Relaxed crystal structures

HgSe (I4/m), relaxed in r2SCAN+rVV10:
{"group": "I4/m", "cell": {"a": 8.682, "c": 6.615}, "sites": [["Hg", "8h", 0.0942, 0.2816, 0], ["Se", "8h", 0.1808, 0.6368, 0]]}

HgSe (R-3), relaxed in r2SCAN+rVV10:
{"group": "R-3", "cell": {"a": 17.93, "c": 4.176}, "sites": [["Hg", "18f", 0.1575, 0.2293, 0.0409], ["Se", "18f", 0.0474, 0.2487, 0.3307]]}

HgSe (P42/n), relaxed in r2SCAN+rVV10:
{"group": "P4_2/n", "origin": 2, "cell": {"a": 10.54, "c": 4.304}, "sites": [["Hg", "8g", 0.8567, 0.0702, 0.2422], ["Se", "8g", 0.0407, 0.187, 0.4567]]}

HgSe (I41/acd), relaxed in r2SCAN+rVV10:
{"group": "I4_1/acd", "origin": 2, "cell": {"a": 10.546, "c": 8.039}, "sites": [["Hg", "16f", 0.8926, 0.1426, 0.125], ["Se", "16e", 0.0543, 0, 0.25]]}

HgSe (R-3c), relaxed in r2SCAN+rVV10:
{"group": "R-3c", "cell": {"a": 13.636, "c": 8.324}, "sites": [["Hg", "18e", 0.76, 0, 0.25], ["Se", "18e", 0.5076, 0, 0.25]]}

HgSe (R-3), relaxed in r2SCAN+rVV10:
{"group": "R-3", "cell": {"a": 10.612, "c": 12.106}, "sites": [["Hg", "18f", 0.4044, 0.1204, 0.0246], ["Se", "18f", 0.4399, 0.3551, 0.1083]]}

HgSe (P42/m), relaxed in r2SCAN+rVV10:
{"group": "P4_2/m", "cell": {"a": 7.5, "c": 4.269}, "sites": [["Hg", "4j", 0.1379, 0.2792, 0], ["Se", "4j", 0.2039, 0.6724, 0]]}
